Relaxed structures from a DFT study of SiF4 adsorbed on Si-terminated PtSi(011) (axes b < a < c)

They can include metastable forms and reference structures, such as a clean host or a free molecule. Learned potentials proposed many of the starting structures, and made any amorphous part.

A slab (F4Pt48Si49), relaxed in rev-vdW-DF2 with the first 48 atoms held:
101
Lattice="13.2958 0 0 -5.9615 11.8844 0 0 0 27.5" pbc="T T F"
Si 6.135 1.099 6
Si 12.101 1.52 6
Si 1.321 4.07 6
Si 7.286 4.491 6
Si -3.494 7.041 6
Si 2.472 7.462 6
Si 4.988 10.012 6
Si -2.342 10.433 6
Pt 3.877 0.831 6.859
Pt 8.06 2.352 6.859
Pt -0.938 3.802 6.859
Pt 3.245 5.323 6.859
Pt 7.544 6.773 6.859
Pt -1.569 8.294 6.859
Pt 2.729 9.744 6.859
Pt 6.912 11.265 6.859
Pt 10.164 0.376 7.21
Pt 1.167 1.826 7.21
Pt 5.35 3.347 7.21
Pt 9.648 4.797 7.21
Pt 0.535 6.318 7.21
Pt 4.834 7.768 7.21
Pt -4.279 9.289 7.21
Pt 0.019 10.739 7.21
Si 7.906 0.108 8.069
Si 10.422 2.658 8.069
Si 3.091 3.079 8.069
Si 5.607 5.629 8.069
Si -1.723 6.051 8.069
Si 0.793 8.601 8.069
Si 6.758 9.022 8.069
Si -4.021 11.572 8.069
Si 4.608 0.151 9.099
Si 7.124 2.701 9.099
Si -0.206 3.122 9.099
Si 2.31 5.672 9.099
Si 8.275 6.093 9.099
Si -2.505 8.643 9.099
Si 3.461 9.065 9.099
Si 5.977 11.615 9.099
Pt 0.567 0.984 9.958
Pt 4.866 2.433 9.958
Pt 9.049 3.955 9.958
Pt 0.051 5.405 9.958
Pt 4.234 6.926 9.958
Pt 8.533 8.376 9.958
Pt -0.58 9.897 9.958
Pt 3.719 11.347 9.958
Pt 6.953 0.474 10.266
Pt 11.175 1.971 10.266
Pt 2.139 3.445 10.266
Pt 6.361 4.942 10.266
Pt -2.676 6.416 10.266
Pt 1.547 7.913 10.266
Pt 5.806 9.387 10.266
Pt -3.268 10.884 10.267
Si 2.845 1.302 11.12
Si 8.943 1.641 11.12
Si -1.97 4.274 11.12
Si 4.129 4.612 11.121
Si 6.512 7.244 11.12
Si -0.685 7.583 11.119
Si 1.698 10.215 11.12
Si 7.795 10.555 11.118
Si -0.437 1.229 12.287
Si 5.534 1.646 12.289
Si 8.046 4.199 12.289
Si 0.719 4.617 12.288
Si 3.233 7.169 12.288
Si 9.202 7.589 12.289
Si -1.583 10.142 12.289
Si 4.387 10.561 12.287
Pt 10.534 0.986 13.048
Pt 1.545 2.43 13.048
Pt 5.72 3.956 13.048
Pt 10.027 5.401 13.048
Pt 0.907 6.927 13.047
Pt 5.213 8.373 13.047
Pt 0.4 11.343 13.046
Pt -3.908 9.898 13.051
Pt 3.577 0.43 13.199
Pt 7.835 1.905 13.199
Pt -1.237 3.401 13.199
Pt 3.021 4.875 13.199
Pt 7.244 6.372 13.2
Pt -1.792 7.846 13.197
Pt 2.433 9.343 13.197
Pt 6.688 10.818 13.197
Si 1.291 0.177 14.158
Si 3.815 2.721 14.165
Si 9.776 3.145 14.164
Si -0.999 5.692 14.164
Si 4.963 6.115 14.164
Si 7.479 8.663 14.161
Si 0.154 9.086 14.158
Si 2.668 11.635 14.164
F -1.965 10.588 16.643
F -2.805 8.149 16.691
F -4.43 10.084 17.18
Si -2.948 9.576 17.34
F -2.596 9.485 18.871

A slab (F4Pt48Si49), relaxed in rev-vdW-DF2 with the first 48 atoms held:
101
Lattice="13.2958 0 0 -5.9615 11.8844 0 0 0 27.5" pbc="T T F"
Si 6.135 1.099 6
Si 12.101 1.52 6
Si 1.321 4.07 6
Si 7.286 4.491 6
Si -3.494 7.041 6
Si 2.472 7.462 6
Si 4.988 10.012 6
Si -2.342 10.433 6
Pt 3.877 0.831 6.859
Pt 8.06 2.352 6.859
Pt -0.938 3.802 6.859
Pt 3.245 5.323 6.859
Pt 7.544 6.773 6.859
Pt -1.569 8.294 6.859
Pt 2.729 9.744 6.859
Pt 6.912 11.265 6.859
Pt 10.164 0.376 7.21
Pt 1.167 1.826 7.21
Pt 5.35 3.347 7.21
Pt 9.648 4.797 7.21
Pt 0.535 6.318 7.21
Pt 4.834 7.768 7.21
Pt -4.279 9.289 7.21
Pt 0.019 10.739 7.21
Si 7.906 0.108 8.069
Si 10.422 2.658 8.069
Si 3.091 3.079 8.069
Si 5.607 5.629 8.069
Si -1.723 6.051 8.069
Si 0.793 8.601 8.069
Si 6.758 9.022 8.069
Si -4.021 11.572 8.069
Si 4.608 0.151 9.099
Si 7.124 2.701 9.099
Si -0.206 3.122 9.099
Si 2.31 5.672 9.099
Si 8.275 6.093 9.099
Si -2.505 8.643 9.099
Si 3.461 9.065 9.099
Si 5.977 11.615 9.099
Pt 0.567 0.984 9.958
Pt 4.866 2.433 9.958
Pt 9.049 3.955 9.958
Pt 0.051 5.405 9.958
Pt 4.234 6.926 9.958
Pt 8.533 8.376 9.958
Pt -0.58 9.897 9.958
Pt 3.719 11.347 9.958
Pt 6.953 0.474 10.266
Pt 11.175 1.971 10.265
Pt 2.139 3.445 10.266
Pt 6.361 4.941 10.266
Pt -2.676 6.416 10.266
Pt 1.547 7.913 10.266
Pt 5.806 9.387 10.267
Pt -3.268 10.884 10.266
Si 2.844 1.302 11.12
Si 8.944 1.641 11.12
Si -1.969 4.273 11.12
Si 4.129 4.612 11.12
Si 6.513 7.244 11.119
Si -0.685 7.583 11.12
Si 1.698 10.215 11.119
Si 7.796 10.555 11.12
Si -0.436 1.228 12.289
Si 5.532 1.647 12.288
Si 8.046 4.2 12.287
Si 0.72 4.618 12.289
Si 3.231 7.171 12.289
Si 9.203 7.588 12.287
Si -1.583 10.141 12.288
Si 4.387 10.56 12.289
Pt 10.533 0.987 13.046
Pt 1.545 2.43 13.048
Pt 5.72 3.957 13.047
Pt 10.028 5.401 13.048
Pt 0.906 6.928 13.048
Pt -3.908 9.899 13.048
Pt 0.397 11.344 13.047
Pt 5.212 8.373 13.051
Pt 3.576 0.43 13.199
Pt 7.834 1.907 13.197
Pt -1.237 3.401 13.199
Pt 3.021 4.876 13.2
Pt 7.245 6.372 13.197
Pt -1.793 7.847 13.199
Pt 2.429 9.345 13.197
Pt 6.689 10.818 13.199
Si 1.295 0.174 14.165
Si 3.815 2.721 14.164
Si 9.777 3.145 14.164
Si -0.999 5.692 14.164
Si 4.964 6.113 14.162
Si 7.487 8.661 14.158
Si 0.148 9.087 14.164
Si 2.664 11.639 14.158
F 4.952 10.435 16.649
F 3.164 8.574 16.689
F 5.627 8.01 17.181
Si 4.498 9.096 17.342
F 4.253 9.364 18.873

A slab (F4Pt48Si49), relaxed in rev-vdW-DF2 with the first 48 atoms held:
101
Lattice="13.2958 0 0 -5.9615 11.8844 0 0 0 27.5" pbc="T T F"
Si 6.135 1.099 6
Si 12.101 1.52 6
Si 1.321 4.07 6
Si 7.286 4.491 6
Si -3.494 7.041 6
Si 2.472 7.462 6
Si 4.988 10.012 6
Si -2.342 10.433 6
Pt 3.877 0.831 6.859
Pt 8.06 2.352 6.859
Pt -0.938 3.802 6.859
Pt 3.245 5.323 6.859
Pt 7.544 6.773 6.859
Pt -1.569 8.294 6.859
Pt 2.729 9.744 6.859
Pt 6.912 11.265 6.859
Pt 10.164 0.376 7.21
Pt 1.167 1.826 7.21
Pt 5.35 3.347 7.21
Pt 9.648 4.797 7.21
Pt 0.535 6.318 7.21
Pt 4.834 7.768 7.21
Pt -4.279 9.289 7.21
Pt 0.019 10.739 7.21
Si 7.906 0.108 8.069
Si 10.422 2.658 8.069
Si 3.091 3.079 8.069
Si 5.607 5.629 8.069
Si -1.723 6.051 8.069
Si 0.793 8.601 8.069
Si 6.758 9.022 8.069
Si -4.021 11.572 8.069
Si 4.608 0.151 9.099
Si 7.124 2.701 9.099
Si -0.206 3.122 9.099
Si 2.31 5.672 9.099
Si 8.275 6.093 9.099
Si -2.505 8.643 9.099
Si 3.461 9.065 9.099
Si 5.977 11.615 9.099
Pt 0.567 0.984 9.958
Pt 4.866 2.433 9.958
Pt 9.049 3.955 9.958
Pt 0.051 5.405 9.958
Pt 4.234 6.926 9.958
Pt 8.533 8.376 9.958
Pt -0.58 9.897 9.958
Pt 3.719 11.347 9.958
Pt 6.953 0.473 10.266
Pt 11.175 1.97 10.266
Pt 2.139 3.445 10.267
Pt 6.361 4.942 10.266
Pt -2.676 6.416 10.266
Pt 1.547 7.913 10.266
Pt 5.806 9.387 10.266
Pt -3.268 10.884 10.266
Si 2.846 1.302 11.119
Si 8.944 1.641 11.12
Si -1.97 4.273 11.119
Si 4.129 4.612 11.121
Si 6.511 7.244 11.12
Si -0.685 7.583 11.119
Si 1.698 10.215 11.12
Si 7.796 10.555 11.12
Si -0.436 1.229 12.289
Si 5.535 1.646 12.287
Si 8.045 4.199 12.288
Si 0.72 4.618 12.289
Si 3.231 7.17 12.289
Si 9.199 7.59 12.288
Si -1.582 10.143 12.287
Si 4.387 10.56 12.289
Pt 10.534 0.986 13.048
Pt 5.72 3.956 13.048
Pt 10.025 5.402 13.047
Pt 0.905 6.929 13.046
Pt 5.212 8.372 13.048
Pt -3.909 9.899 13.047
Pt 0.399 11.343 13.048
Pt 1.544 2.431 13.051
Pt 3.577 0.43 13.197
Pt 7.836 1.905 13.199
Pt -1.239 3.402 13.197
Pt 3.022 4.876 13.199
Pt 7.243 6.372 13.199
Pt -1.795 7.849 13.197
Pt 2.43 9.343 13.199
Pt 6.688 10.818 13.2
Si 1.297 0.171 14.161
Si 3.819 2.719 14.159
Si 9.776 3.145 14.164
Si -1.003 5.697 14.157
Si 4.962 6.116 14.165
Si 7.482 8.664 14.164
Si 0.148 9.087 14.164
Si 2.669 11.634 14.164
F -0.524 2.596 16.678
F 1.241 4.479 16.658
F 1.943 2.061 17.183
Si 0.799 3.132 17.342
F 0.541 3.39 18.873

A slab (F4Pt48Si49), relaxed in rev-vdW-DF2 with the first 48 atoms held:
101
Lattice="13.2958 0 0 -5.9615 11.8844 0 0 0 27.5" pbc="T T F"
Si 6.135 1.099 6
Si 12.101 1.52 6
Si 1.321 4.07 6
Si 7.286 4.491 6
Si -3.494 7.041 6
Si 2.472 7.462 6
Si 4.988 10.012 6
Si -2.342 10.433 6
Pt 3.877 0.831 6.859
Pt 8.06 2.352 6.859
Pt -0.938 3.802 6.859
Pt 3.245 5.323 6.859
Pt 7.544 6.773 6.859
Pt -1.569 8.294 6.859
Pt 2.729 9.744 6.859
Pt 6.912 11.265 6.859
Pt 10.164 0.376 7.21
Pt 1.167 1.826 7.21
Pt 5.35 3.347 7.21
Pt 9.648 4.797 7.21
Pt 0.535 6.318 7.21
Pt 4.834 7.768 7.21
Pt -4.279 9.289 7.21
Pt 0.019 10.739 7.21
Si 7.906 0.108 8.069
Si 10.422 2.658 8.069
Si 3.091 3.079 8.069
Si 5.607 5.629 8.069
Si -1.723 6.051 8.069
Si 0.793 8.601 8.069
Si 6.758 9.022 8.069
Si -4.021 11.572 8.069
Si 4.608 0.151 9.099
Si 7.124 2.701 9.099
Si -0.206 3.122 9.099
Si 2.31 5.672 9.099
Si 8.275 6.093 9.099
Si -2.505 8.643 9.099
Si 3.461 9.065 9.099
Si 5.977 11.615 9.099
Pt 0.567 0.984 9.958
Pt 4.866 2.433 9.958
Pt 9.049 3.955 9.958
Pt 0.051 5.405 9.958
Pt 4.234 6.926 9.958
Pt 8.533 8.376 9.958
Pt -0.58 9.897 9.958
Pt 3.719 11.347 9.958
Pt 6.953 0.473 10.267
Pt 11.175 1.971 10.266
Pt 2.139 3.445 10.266
Pt 6.361 4.942 10.265
Pt -2.676 6.416 10.266
Pt 1.546 7.913 10.266
Pt 5.806 9.387 10.266
Pt -3.268 10.884 10.266
Si 2.845 1.302 11.119
Si 8.943 1.641 11.121
Si -1.97 4.273 11.121
Si 4.129 4.612 11.12
Si 6.512 7.244 11.12
Si -0.685 7.583 11.121
Si 1.698 10.215 11.119
Si 7.797 10.554 11.12
Si -0.436 1.228 12.288
Si 5.535 1.647 12.289
Si 8.046 4.199 12.289
Si 0.718 4.618 12.288
Si 3.232 7.171 12.287
Si 9.201 7.589 12.289
Si -1.583 10.142 12.289
Si 4.389 10.559 12.286
Pt 10.535 0.985 13.048
Pt 1.544 2.431 13.047
Pt 5.719 3.958 13.046
Pt 10.027 5.401 13.048
Pt 0.906 6.928 13.048
Pt 5.214 8.372 13.048
Pt -3.909 9.899 13.049
Pt 0.398 11.344 13.051
Pt 3.576 0.431 13.197
Pt 7.836 1.905 13.199
Pt -1.238 3.401 13.199
Pt 3.019 4.878 13.197
Pt 7.245 6.372 13.199
Pt -1.793 7.847 13.2
Pt 2.43 9.343 13.197
Pt 6.689 10.818 13.199
Si 1.295 0.173 14.164
Si 3.811 2.726 14.158
Si 9.777 3.145 14.165
Si -1 5.692 14.164
Si 4.963 6.116 14.164
Si 7.483 8.663 14.164
Si 0.15 9.085 14.162
Si 2.673 11.632 14.157
F 6.109 1.555 16.656
F -1.625 11.564 16.681
F 0.841 11.018 17.181
Si 5.664 0.21 17.342
F 5.41 0.47 18.874

A slab (F4Pt48Si49), relaxed in rev-vdW-DF2 with the first 48 atoms held:
101
Lattice="13.2958 0 0 -5.9615 11.8844 0 0 0 27.5" pbc="T T F"
Si 6.135 1.099 6
Si 12.101 1.52 6
Si 1.321 4.07 6
Si 7.286 4.491 6
Si -3.494 7.041 6
Si 2.472 7.462 6
Si 4.988 10.012 6
Si -2.342 10.433 6
Pt 3.877 0.831 6.859
Pt 8.06 2.352 6.859
Pt -0.938 3.802 6.859
Pt 3.245 5.323 6.859
Pt 7.544 6.773 6.859
Pt -1.569 8.294 6.859
Pt 2.729 9.744 6.859
Pt 6.912 11.265 6.859
Pt 10.164 0.376 7.21
Pt 1.167 1.826 7.21
Pt 5.35 3.347 7.21
Pt 9.648 4.797 7.21
Pt 0.535 6.318 7.21
Pt 4.834 7.768 7.21
Pt -4.279 9.289 7.21
Pt 0.019 10.739 7.21
Si 7.906 0.108 8.069
Si 10.422 2.658 8.069
Si 3.091 3.079 8.069
Si 5.607 5.629 8.069
Si -1.723 6.051 8.069
Si 0.793 8.601 8.069
Si 6.758 9.022 8.069
Si -4.021 11.572 8.069
Si 4.608 0.151 9.099
Si 7.124 2.701 9.099
Si -0.206 3.122 9.099
Si 2.31 5.672 9.099
Si 8.275 6.093 9.099
Si -2.505 8.643 9.099
Si 3.461 9.065 9.099
Si 5.977 11.615 9.099
Pt 0.567 0.984 9.958
Pt 4.866 2.433 9.958
Pt 9.049 3.955 9.958
Pt 0.051 5.405 9.958
Pt 4.234 6.926 9.958
Pt 8.533 8.376 9.958
Pt -0.58 9.897 9.958
Pt 3.719 11.347 9.958
Pt 6.953 0.474 10.265
Pt 11.175 1.971 10.266
Pt 2.139 3.445 10.266
Pt 6.361 4.942 10.266
Pt -2.676 6.416 10.266
Pt 1.547 7.913 10.266
Pt 5.806 9.387 10.266
Pt -3.268 10.884 10.267
Si 2.845 1.302 11.12
Si 8.943 1.641 11.12
Si -1.97 4.274 11.12
Si 4.129 4.612 11.12
Si 6.512 7.244 11.121
Si -0.685 7.583 11.119
Si 1.698 10.215 11.119
Si 7.795 10.555 11.119
Si -0.438 1.229 12.286
Si 5.534 1.647 12.289
Si 8.046 4.2 12.289
Si 0.719 4.618 12.288
Si 3.233 7.169 12.288
Si 9.202 7.589 12.289
Si -1.583 10.142 12.289
Si 4.388 10.561 12.287
Pt 10.534 0.986 13.048
Pt 1.545 2.431 13.048
Pt 5.72 3.957 13.048
Pt 10.027 5.402 13.049
Pt 0.907 6.927 13.047
Pt 5.213 8.373 13.048
Pt 0.4 11.344 13.046
Pt -3.907 9.899 13.051
Pt 3.577 0.431 13.199
Pt 7.835 1.905 13.199
Pt -1.237 3.402 13.199
Pt 3.022 4.875 13.199
Pt 7.245 6.372 13.2
Pt -1.791 7.847 13.197
Pt 2.433 9.343 13.197
Pt 6.688 10.818 13.197
Si 1.291 0.177 14.157
Si 3.816 2.721 14.165
Si 9.777 3.145 14.164
Si -0.999 5.692 14.164
Si 4.963 6.115 14.164
Si 7.48 8.664 14.163
Si 0.155 9.086 14.158
Si 2.668 11.635 14.164
F -1.92 10.654 16.641
F -2.755 8.212 16.7
F -4.385 10.146 17.178
Si -2.902 9.642 17.342
F -2.55 9.559 18.874
